Relaxed structures: Cmcm Nb2B3(111) on Fm-3m VH2(110)

2 cells of Nb2B3(111) on 7 of VH2(110), with [10-1] along [1-1-4]; the film is strained by −0.1% and −2.8% in the plane and +0.5% along its normal. The learned potential PET-MAD placed the film on the substrate, for up to three pairs of terminations. DFT then relaxed up to 6 Å on each side of the interface, with the rest of the substrate held and the rest of the film rigid, and the same atoms of each slab alone.

The interface (72 B, 98 H, 48 Nb and 49 V atoms), relaxed in r2SCAN+rVV10:
267
Lattice="2.9569 8.3635 0 -8.8708 4.1818 0 0 0 38.4" pbc="T T F"
H -1.47 1.002 7.622
H -4.424 3.163 7.618
H -1.467 3.163 7.618
H -7.384 5.184 7.622
H -4.427 5.184 7.622
H -1.47 5.184 7.622
H 1.487 5.184 7.622
H -7.381 7.345 7.618
H -4.424 7.345 7.618
H -1.467 7.345 7.618
H 1.49 7.345 7.618
H -4.427 9.365 7.622
H -1.47 9.365 7.622
H -4.424 11.527 7.618
V -5.903 4.173 8.044
V -2.946 4.173 8.044
V 0.011 4.173 8.044
V -5.903 8.354 8.044
V -2.946 8.354 8.044
V 0.011 8.354 8.044
V -5.903 12.536 8.044
V -1.481 2.089 9.111
V -7.394 6.271 9.111
V -4.437 6.271 9.111
V -1.481 6.271 9.111
V 1.476 6.271 9.111
V -4.437 10.453 9.111
V -1.481 10.453 9.111
H -0.001 1.143 9.258
H -5.915 3.031 9.264
H -2.958 3.031 9.264
H -0.001 3.031 9.264
H -5.915 5.325 9.258
H -2.958 5.325 9.258
H -0.001 5.325 9.258
H -5.915 7.213 9.264
H -2.958 7.213 9.264
H -0.001 7.213 9.264
H -5.915 9.507 9.258
H -2.958 9.507 9.258
H -0.001 9.507 9.258
H -5.915 11.395 9.264
H -1.479 1.062 10.641
H -4.436 3.116 10.641
H -1.479 3.116 10.641
H -7.393 5.243 10.641
H -4.436 5.243 10.641
H -1.479 5.243 10.641
H 1.478 5.243 10.641
H -7.393 7.298 10.641
H -4.436 7.298 10.641
H -1.479 7.298 10.641
H 1.478 7.298 10.641
H -4.436 9.425 10.641
H -1.479 9.425 10.641
H -4.436 11.48 10.641
V -0.001 0 10.652
V -5.915 4.182 10.652
V -2.958 4.182 10.652
V -0.001 4.182 10.652
V -5.915 8.364 10.652
V -2.958 8.364 10.652
V -0.001 8.364 10.652
H 0 1.045 12.105
V -4.435 2.091 12.105
V -1.479 2.091 12.105
H -5.914 3.136 12.105
H -2.957 3.136 12.105
H 0 3.136 12.105
H -5.914 5.227 12.105
H -2.957 5.227 12.105
H 0 5.227 12.105
V -7.392 6.273 12.105
V -4.435 6.273 12.105
V -1.479 6.273 12.105
V 1.479 6.273 12.105
H -5.914 7.318 12.105
H -2.957 7.318 12.105
H 0 7.318 12.105
H -5.914 9.409 12.105
H -2.957 9.409 12.105
H 0 9.409 12.105
V -4.435 10.454 12.105
H -5.914 11.5 12.105
H -1.452 0.995 13.541
V -0.032 4.167 13.514
H -7.374 5.188 13.533
H -7.398 7.342 13.536
H -4.429 3.12 13.609
H -1.523 3.113 13.57
V -5.886 4.177 13.563
V -2.969 4.191 13.622
H -1.502 5.236 13.575
H 1.45 5.214 13.555
H -4.422 5.266 13.598
H -1.505 7.347 13.574
H 1.483 7.324 13.573
H -4.46 7.355 13.57
V -5.932 8.385 13.593
V -2.984 8.385 13.598
V -0.009 8.372 13.568
H -1.495 9.431 13.617
H -4.395 11.458 13.635
V -5.878 12.509 13.58
H -4.467 9.45 13.655
H -0.027 3.007 14.857
H -0.076 5.249 14.921
H -5.875 5.333 14.932
V -1.488 1.993 15.037
V -7.377 6.268 14.961
V 1.435 6.254 15.035
H -0.033 7.246 14.952
H -0.039 9.411 15.04
H 0.071 0.99 15.058
V -4.442 2.118 15.145
H -2.96 3.126 15.126
H -5.885 3.213 15.106
H -2.995 5.253 15.101
V -1.54 6.3 15.067
V -4.409 6.373 15.086
H -5.942 7.358 15.088
H -5.967 9.375 15.145
H -2.981 9.473 15.093
H -5.931 11.469 15.07
H -2.972 7.416 15.161
V -4.47 10.471 15.25
V -0.381 4.059 16.233
H -1.309 0.867 16.365
H -7.718 7.274 16.38
V 0.098 8.238 16.39
V -8.521 4.098 16.55
V -5.587 4.473 16.463
H 1.17 5.2 16.454
H 1.689 7.269 16.517
H -1.652 2.842 16.552
H -1.598 5.312 16.557
H -7.226 5.398 16.639
H -4.179 5.507 16.644
H -1.549 7.381 16.552
H -4.538 7.481 16.635
V -6.283 8.277 16.649
V -3.024 8.592 16.646
H -1.377 9.399 16.631
V -3.008 4.12 16.681
H -4.511 3.057 16.757
H -4.82 9.476 16.774
H -4.02 11.572 16.758
B 0.513 3.413 18.078
B 1.917 7.622 18.091
Nb -1.15 1.664 18.157
Nb 0.419 5.801 18.186
B -1.166 4.03 18.274
B 0.313 8.162 18.415
Nb -6.032 3.167 18.642
B -4.565 5.015 18.591
Nb -4.544 7.376 18.665
B -3.077 9.218 18.697
Nb -6.996 5.858 18.821
Nb -5.517 10.066 18.819
B -8.465 4.063 18.911
B -6.945 8.219 18.917
B -1.516 5.248 19.425
B -3.193 5.763 19.541
B -0.077 9.43 19.459
Nb -3.096 3.393 19.621
Nb -1.626 7.576 19.593
B -1.723 9.957 19.619
B 0.011 1.128 20.223
B 1.51 5.307 20.233
Nb -0.086 3.509 20.373
Nb 1.395 7.691 20.399
B -1.678 1.688 20.499
B -0.192 5.865 20.494
B -5.129 2.815 20.889
Nb -5.087 5.145 20.933
B -3.655 6.988 20.86
Nb -3.608 9.324 20.96
Nb -7.527 3.623 21.142
Nb -6.047 7.801 21.137
B -7.47 5.945 21.217
B -5.988 10.127 21.223
B -2.045 2.921 21.706
B -0.566 7.1 21.703
Nb -2.146 5.299 21.796
Nb -0.671 9.478 21.817
B -3.749 3.485 21.905
B -2.265 7.662 21.892
B 0.967 3.017 22.502
B 2.449 7.199 22.514
Nb -0.618 1.22 22.623
Nb 0.861 5.4 22.628
B -0.727 3.587 22.727
B 0.754 7.768 22.732
B -4.177 4.73 23.138
B -2.693 8.907 23.142
Nb -5.602 2.874 23.237
Nb -4.119 7.053 23.23
Nb -6.584 5.526 23.445
Nb -5.106 9.708 23.445
B -6.541 7.861 23.528
B -5.062 12.042 23.528
B -1.101 4.82 23.952
B 0.377 9.002 23.952
Nb -2.675 2.998 24.056
Nb -1.197 7.18 24.056
B -2.792 5.376 24.163
B -1.314 9.558 24.163
B -8.441 4.92 24.773
B -6.963 9.102 24.773
Nb 0.311 3.121 24.881
Nb 1.79 7.303 24.881
B -1.262 1.296 24.984
B 0.216 5.478 24.984
B -4.693 2.437 25.407
B -3.214 6.619 25.407
Nb -4.649 4.77 25.491
Nb -3.171 8.952 25.491
Nb -5.638 7.418 25.709
Nb -4.16 11.6 25.709
B -7.074 5.56 25.791
B -5.596 9.742 25.791
B -1.631 2.52 26.207
B -0.152 6.702 26.207
Nb -1.727 4.893 26.306
Nb -0.248 9.075 26.306
B -3.325 3.087 26.417
B -1.846 7.269 26.417
B -7.489 6.801 27.047
B -6.011 10.983 27.047
Nb -0.212 0.815 27.156
B -0.31 3.182 27.244
Nb 1.266 4.997 27.156
B 1.169 7.364 27.244
B -3.753 4.337 27.676
B -2.274 8.518 27.676
Nb -5.187 2.485 27.766
Nb -3.708 6.667 27.766
Nb -6.15 5.129 27.948
Nb -4.671 9.31 27.948
B -6.111 7.46 28.076
B -4.632 11.642 28.076
Nb -2.266 2.603 28.523
B -0.677 4.429 28.461
Nb -0.787 6.785 28.523
B 0.802 8.61 28.461
B -2.381 4.995 28.68
B -0.902 9.177 28.68
Nb 0.714 2.708 29.361
B -8.008 4.503 29.424
Nb 2.192 6.889 29.361
B -6.529 8.685 29.424
B -0.806 0.881 29.642
B 0.672 5.063 29.642
Nb -4.228 4.386 29.969
Nb -2.749 8.568 29.969
B -4.292 2.063 30.071
B -2.813 6.245 30.071
Nb -5.227 7.035 30.232
Nb -3.749 11.217 30.232
B -6.597 5.184 30.252
B -5.118 9.366 30.252
B -1.261 2.175 30.667
Nb -1.334 4.499 30.665
B 0.218 6.357 30.667
Nb 0.145 8.681 30.665
B -2.855 2.721 30.846
B -1.377 6.902 30.846

The strained slab of Cmcm Nb2B3(111) alone (72 B and 48 Nb atoms), relaxed in r2SCAN+rVV10:
120
Lattice="2.9569 8.3635 0 -8.8708 4.1818 0 0 0 25.92" pbc="T T F"
B 0.446 3.348 6.564
B 1.924 7.53 6.564
Nb -1.08 1.552 6.749
B -1.144 3.891 6.733
Nb 0.399 5.734 6.749
B 0.335 8.072 6.733
Nb -6.08 3.224 7.199
B -8.44 3.999 7.222
B -4.696 5.065 7.174
Nb -4.602 7.406 7.199
B -6.962 8.181 7.222
B -3.217 9.246 7.174
Nb -7.048 5.854 7.451
Nb -5.57 10.036 7.451
B -1.625 5.196 7.713
B -0.147 9.377 7.713
Nb -3.138 3.369 8.045
B -3.269 5.738 7.99
Nb -1.66 7.551 8.045
B -1.791 9.92 7.99
B -0.039 1.078 8.743
B 1.439 5.26 8.743
B -1.736 1.643 8.946
Nb -0.144 3.471 8.897
B -0.257 5.825 8.946
Nb 1.334 7.653 8.897
B -5.171 2.794 9.334
B -3.692 6.975 9.334
Nb -5.137 5.134 9.473
Nb -3.658 9.316 9.473
Nb -7.571 3.599 9.655
Nb -6.092 7.781 9.655
B -7.538 5.928 9.757
B -6.059 10.11 9.757
B -2.109 2.902 10.165
B -0.631 7.084 10.165
Nb -2.21 5.279 10.271
Nb -0.731 9.46 10.271
B -3.793 3.459 10.37
B -2.315 7.641 10.37
B 0.905 2.999 11.013
B 2.384 7.181 11.013
Nb -0.693 1.199 11.114
Nb 0.785 5.381 11.114
B -0.788 3.567 11.219
B 0.69 7.748 11.219
B -4.219 4.7 11.632
B -2.741 8.882 11.632
Nb -5.655 2.853 11.723
Nb -4.176 7.035 11.723
Nb -6.639 5.507 11.937
Nb -5.16 9.689 11.937
B -6.596 7.841 12.02
B -5.117 12.023 12.02
B -1.156 4.801 12.444
B 0.322 8.983 12.444
Nb -2.73 2.979 12.548
Nb -1.251 7.161 12.548
B -2.847 5.357 12.655
B -1.368 9.539 12.655
B -8.496 4.901 13.265
B -7.017 9.083 13.265
Nb 0.256 3.102 13.373
Nb 1.735 7.284 13.373
B -1.317 1.277 13.476
B 0.161 5.459 13.476
B -4.747 2.418 13.899
B -3.269 6.6 13.899
Nb -4.704 4.751 13.984
Nb -3.226 8.933 13.984
Nb -5.693 7.399 14.201
Nb -4.214 11.581 14.201
B -7.129 5.541 14.284
B -5.651 9.723 14.284
B -1.685 2.501 14.7
B -0.207 6.683 14.7
Nb -1.781 4.874 14.799
Nb -0.303 9.056 14.799
B -3.38 3.068 14.91
B -1.901 7.25 14.91
B -7.544 6.782 15.539
B -6.066 10.964 15.539
Nb -0.267 0.796 15.648
Nb 1.211 4.978 15.648
B -0.364 3.163 15.736
B 1.114 7.344 15.736
B -3.807 4.317 16.168
B -2.329 8.499 16.168
Nb -3.763 6.647 16.258
Nb -2.284 10.829 16.258
Nb -6.204 5.109 16.441
Nb -4.726 9.291 16.441
B -6.165 7.441 16.569
B -4.687 11.623 16.569
Nb -2.321 2.584 17.015
B -0.731 4.41 16.953
Nb -0.842 6.766 17.015
B 0.747 8.591 16.953
B -2.435 4.976 17.172
B -0.957 9.158 17.172
Nb 0.659 2.688 17.854
B -8.062 4.484 17.916
Nb 2.138 6.87 17.854
B -6.584 8.666 17.916
B -0.861 0.862 18.135
B 0.618 5.044 18.135
Nb -4.283 4.367 18.462
Nb -2.804 8.549 18.462
B -2.868 6.226 18.564
B -1.39 10.408 18.564
B -6.651 5.165 18.744
Nb -5.282 7.016 18.724
B -5.173 9.347 18.744
Nb -3.804 11.198 18.724
B -1.316 2.156 19.16
Nb -1.388 4.48 19.157
B 0.163 6.338 19.16
Nb 0.09 8.662 19.157
B -2.91 2.702 19.338
B -1.431 6.883 19.338

The interface (72 B, 98 H, 48 Nb and 49 V atoms), relaxed in r2SCAN+rVV10:
267
Lattice="2.9569 8.3635 0 -8.8708 4.1818 0 0 0 38.4" pbc="T T F"
H -1.47 1.002 7.505
H -4.424 3.163 7.502
H -1.467 3.163 7.502
H -7.384 5.184 7.505
H -4.427 5.184 7.505
H -1.47 5.184 7.505
H 1.487 5.184 7.505
H -7.381 7.345 7.502
H -4.424 7.345 7.502
H -1.467 7.345 7.502
H 1.49 7.345 7.502
H -4.427 9.365 7.505
H -1.47 9.365 7.505
H -4.424 11.527 7.502
V -5.903 4.173 7.927
V -2.946 4.173 7.927
V 0.011 4.173 7.927
V -5.903 8.354 7.927
V -2.946 8.354 7.927
V 0.011 8.354 7.927
V -5.903 12.536 7.927
V -1.481 2.089 8.995
V -7.394 6.271 8.995
V -4.437 6.271 8.995
V -1.481 6.271 8.995
V 1.476 6.271 8.995
V -4.437 10.453 8.995
V -1.481 10.453 8.995
H -0.001 1.143 9.142
H -5.915 3.031 9.147
H -2.958 3.031 9.147
H -0.001 3.031 9.147
H -5.915 5.325 9.142
H -2.958 5.325 9.142
H -0.001 5.325 9.142
H -5.915 7.213 9.147
H -2.958 7.213 9.147
H -0.001 7.213 9.147
H -5.915 9.507 9.142
H -2.958 9.507 9.142
H -0.001 9.507 9.142
H -5.915 11.395 9.147
V -0.001 0 10.536
H -1.479 1.062 10.524
H -4.436 3.116 10.525
H -1.479 3.116 10.525
V -5.915 4.182 10.536
V -2.958 4.182 10.536
V -0.001 4.182 10.536
H -7.393 5.243 10.524
H -4.436 5.243 10.524
H -1.479 5.243 10.524
H 1.478 5.243 10.524
H -7.393 7.298 10.525
H -4.436 7.298 10.525
H -1.479 7.298 10.525
H 1.478 7.298 10.525
V -5.915 8.364 10.536
V -2.958 8.364 10.536
V -0.001 8.364 10.536
H -4.436 9.425 10.524
H -1.479 9.425 10.524
H -4.436 11.48 10.525
H 0 1.045 11.989
V -4.435 2.091 11.989
V -1.479 2.091 11.989
H -5.914 3.136 11.989
H -2.957 3.136 11.989
H 0 3.136 11.989
H -5.914 5.227 11.989
H -2.957 5.227 11.989
H 0 5.227 11.989
V -7.392 6.273 11.989
V -4.435 6.273 11.989
V -1.479 6.273 11.989
V 1.479 6.273 11.989
H -5.914 7.318 11.989
H -2.957 7.318 11.989
H 0 7.318 11.989
H -5.914 9.409 11.989
H -2.957 9.409 11.989
H 0 9.409 11.989
V -4.435 10.454 11.989
H -5.914 11.5 11.989
V -2.95 4.173 13.396
H -4.457 5.182 13.41
H -1.448 5.208 13.411
H -4.482 7.305 13.447
H -1.485 7.38 13.382
V -2.996 8.371 13.407
V 0.017 8.379 13.439
H -1.5 9.407 13.45
H -1.452 1.062 13.478
H -4.445 3.13 13.457
H -1.452 3.14 13.454
V -8.854 4.18 13.501
V -5.942 4.168 13.473
V 0.024 4.184 13.505
H -7.399 5.245 13.512
H 1.493 5.246 13.503
H -7.395 7.288 13.532
H 1.499 7.326 13.467
V -5.93 8.356 13.54
H -4.468 9.419 13.476
H -4.448 11.466 13.509
H -2.981 5.364 14.686
H -3.003 7.187 14.713
H -2.94 3.127 14.815
V -1.422 6.325 14.823
H 0.021 9.524 14.811
H -5.954 3.044 14.895
H 0.059 5.263 14.95
V -4.558 6.202 14.896
H 0.063 7.305 14.869
H -3.018 9.357 14.885
H 0.007 1.031 15.032
V -1.434 2.131 14.984
H -5.994 5.145 15.005
V 1.536 6.304 14.992
V -4.484 10.403 15.026
V -1.502 10.44 14.967
H -5.903 11.522 15.026
H 0.038 3.208 15.05
V -7.42 6.259 15.073
H -5.984 7.333 15.07
H -5.941 9.355 15.073
V -2.621 4.386 16.076
H -1.584 7.48 16.156
V -3.408 8.078 16.172
V -0.021 8.484 16.2
H -4.183 3.184 16.317
H -4.405 5.018 16.253
H -1.74 9.32 16.329
H -1.479 1.09 16.416
V -5.953 3.938 16.404
H -1.331 5.565 16.372
H -1.38 3.16 16.46
V -8.857 4.188 16.546
H 1.586 5.29 16.47
H -4.7 6.887 16.539
V 0.036 4.412 16.644
H -7.336 5.153 16.59
H -7.518 7.269 16.593
H 1.467 7.333 16.595
H -4.503 9.403 16.58
H -4.521 11.357 16.583
V -5.93 8.216 16.724
Nb -3.178 2.659 17.975
Nb -1.67 6.822 17.978
B -1.748 4.487 18.063
Nb -4.161 5.453 18.151
B -0.302 8.721 18.17
Nb -2.621 9.604 18.167
B -4.07 7.778 18.305
B -5.488 3.563 18.414
B -0.121 0.478 18.736
B 1.396 4.589 18.661
B -0.282 5.174 18.845
Nb 1.249 7.033 18.803
B -1.791 1.047 18.936
Nb -0.235 2.797 18.929
B -5.988 4.835 19.487
B -4.486 9.018 19.484
B -6.162 9.542 19.584
B -7.647 5.351 19.672
Nb -6.059 7.17 19.695
Nb -4.584 11.359 19.657
B -2.232 2.284 20.214
B -0.739 6.462 20.156
Nb -2.199 4.622 20.268
Nb -0.73 8.802 20.316
Nb -4.621 3.108 20.486
Nb -3.149 7.29 20.46
B -4.599 5.433 20.561
B -3.121 9.617 20.559
B 2.317 6.556 20.939
B 0.838 2.371 20.989
Nb -0.739 0.57 21.095
Nb 0.746 4.755 21.061
B -0.848 2.942 21.205
B 0.641 7.126 21.159
B -5.016 6.684 21.797
B -3.543 10.866 21.792
Nb -6.603 4.878 21.911
Nb -5.124 9.065 21.891
B -6.713 7.248 22
B -5.232 11.426 21.983
B -1.269 4.2 22.443
Nb -2.708 2.349 22.541
Nb -1.225 6.527 22.519
B 0.214 8.376 22.451
B -5.123 3.146 22.833
Nb -3.691 5.009 22.75
B -3.643 7.33 22.823
Nb -2.217 9.188 22.753
B -8.559 4.283 23.241
B -7.08 8.47 23.241
Nb 1.696 6.657 23.35
Nb 0.217 2.477 23.368
B -1.375 0.669 23.458
B 0.104 4.851 23.458
B -5.545 4.395 24.068
B -4.067 8.577 24.068
Nb -5.664 6.778 24.176
Nb -4.186 10.96 24.176
B -7.238 4.953 24.279
B -5.759 9.134 24.279
B -1.797 1.912 24.702
B -0.318 6.094 24.702
Nb -1.754 4.245 24.787
Nb -0.275 8.427 24.787
Nb -4.221 2.712 25.004
Nb -2.742 6.893 25.004
B -4.177 5.046 25.087
B -2.699 9.228 25.087
B -7.609 6.187 25.511
B -6.131 10.369 25.511
Nb -0.312 0.184 25.616
Nb 1.167 4.365 25.616
B -0.429 2.562 25.728
B 1.049 6.744 25.728
B -4.598 6.279 26.323
B -3.119 10.46 26.323
Nb -6.194 4.476 26.425
Nb -4.716 8.658 26.425
B -6.293 6.842 26.526
B -4.814 11.024 26.526
B -0.859 3.812 26.986
B 0.619 7.993 26.986
Nb -2.285 1.957 27.066
Nb -0.806 6.139 27.066
Nb -3.263 4.601 27.276
Nb -1.784 8.783 27.276
B -4.699 2.736 27.363
B -3.22 6.918 27.363
B -8.146 3.889 27.766
B -6.668 8.071 27.766
Nb 0.633 2.076 27.854
Nb 2.112 6.258 27.854
B 0.507 4.466 27.99
B 1.986 8.647 27.99
B -5.118 3.992 28.578
Nb -5.252 6.364 28.639
B -3.639 8.174 28.578
Nb -3.774 10.546 28.639
B -6.818 4.573 28.777
B -5.339 8.755 28.777
Nb -1.321 3.843 29.298
Nb 0.157 8.025 29.298
B -1.384 1.52 29.361
B 0.095 5.702 29.361
Nb -3.822 2.323 29.509
Nb -2.344 6.505 29.509
B -3.721 4.625 29.735
B -2.242 8.807 29.735
Nb -7.259 8.146 30.024
Nb -5.781 12.328 30.024
B 0.01 2.209 30.168
B 1.489 6.39 30.168
B -7.257 5.805 30.261
B -5.778 9.987 30.261
Nb -5.799 4.089 30.782
B -4.241 5.939 30.76
Nb -4.321 8.271 30.782
B -2.762 10.12 30.76
B -5.831 6.488 30.972
B -4.353 10.67 30.972

The strained slab of Cmcm Nb2B3(111) alone (72 B and 48 Nb atoms), relaxed in r2SCAN+rVV10:
120
Lattice="2.9569 8.3635 0 -8.8708 4.1818 0 0 0 26.88" pbc="T T F"
B -1.751 4.51 6.936
B -0.272 8.692 6.936
Nb -3.164 2.688 6.985
Nb -1.686 6.869 6.985
Nb -4.085 5.339 7.212
Nb -2.606 9.521 7.212
B -5.517 3.433 7.301
B -4.039 7.615 7.301
B -0.151 0.42 7.746
B -1.763 1.002 7.664
B 1.328 4.602 7.746
B -0.285 5.184 7.664
Nb -0.273 2.828 7.887
Nb 1.205 7.01 7.887
B -6.007 4.765 8.333
B -4.529 8.947 8.333
B -7.672 5.317 8.535
B -6.194 9.498 8.535
Nb -6.09 7.128 8.62
Nb -4.612 11.31 8.62
B -2.251 2.255 9.127
B -0.773 6.437 9.127
Nb -2.224 4.599 9.242
Nb -0.746 8.781 9.242
Nb -4.629 3.058 9.454
B -4.626 5.382 9.502
Nb -3.151 7.24 9.454
B -3.148 9.564 9.502
B 0.823 2.338 9.932
B 2.301 6.519 9.932
Nb -0.762 0.556 10.068
Nb 0.716 4.738 10.068
B -0.865 2.919 10.153
B 0.613 7.1 10.153
B -5.043 6.647 10.737
B -3.565 10.829 10.737
Nb -6.625 4.842 10.847
Nb -5.147 9.024 10.847
B -6.735 7.213 10.946
B -5.257 11.395 10.946
B -1.294 4.168 11.409
B 0.185 8.35 11.409
Nb -2.727 2.321 11.492
Nb -1.248 6.503 11.492
Nb -3.715 4.977 11.707
Nb -2.236 9.159 11.707
B -5.146 3.113 11.788
B -3.668 7.295 11.788
B -8.58 4.252 12.198
B -7.102 8.434 12.198
Nb 0.201 2.448 12.325
Nb 1.68 6.629 12.325
B 0.081 4.822 12.418
B 1.559 9.003 12.418
B -5.568 4.366 13.027
B -4.09 8.547 13.027
Nb -5.687 6.748 13.136
Nb -4.209 10.93 13.136
B -7.261 4.923 13.239
B -5.782 9.105 13.239
B -1.82 1.883 13.662
Nb -1.777 4.215 13.746
B -0.341 6.064 13.662
Nb -0.298 8.397 13.746
Nb -4.244 2.682 13.964
B -4.2 5.016 14.047
Nb -2.765 6.864 13.964
B -2.722 9.198 14.047
B -7.632 6.158 14.471
B -6.154 10.34 14.471
Nb 1.144 4.336 14.575
Nb 2.622 8.518 14.575
B -0.452 2.533 14.687
B 1.026 6.714 14.687
B -4.621 6.249 15.282
B -3.142 10.431 15.282
Nb -6.217 4.447 15.384
Nb -4.739 8.628 15.384
B -6.316 6.813 15.486
B -4.837 10.995 15.486
B -0.882 3.782 15.945
B 0.596 7.964 15.945
Nb -2.308 1.928 16.026
Nb -0.829 6.11 16.026
Nb -3.286 4.572 16.235
Nb -1.807 8.754 16.235
B -4.722 2.707 16.323
B -3.243 6.889 16.323
B -8.169 3.86 16.725
B -6.691 8.042 16.725
Nb 0.61 2.047 16.814
Nb 2.089 6.229 16.814
B 0.484 4.436 16.95
B 1.962 8.618 16.95
B -5.141 3.963 17.538
B -3.662 8.145 17.538
Nb -5.275 6.335 17.599
Nb -3.797 10.517 17.599
B -6.841 4.544 17.737
B -5.362 8.725 17.737
B -1.407 1.49 18.32
Nb -1.344 3.814 18.258
B 0.072 5.672 18.32
Nb 0.134 7.995 18.258
Nb -3.845 2.294 18.468
Nb -2.367 6.475 18.468
B -3.744 4.596 18.695
B -2.265 8.777 18.695
Nb -7.282 8.117 18.984
Nb -5.804 12.298 18.984
B -0.013 2.179 19.128
B 1.466 6.361 19.128
B -7.28 5.776 19.221
B -5.801 9.957 19.221
Nb -5.822 4.06 19.741
B -4.264 5.909 19.72
Nb -4.344 8.242 19.741
B -2.785 10.091 19.72
B -5.854 6.459 19.932
B -4.375 10.64 19.932
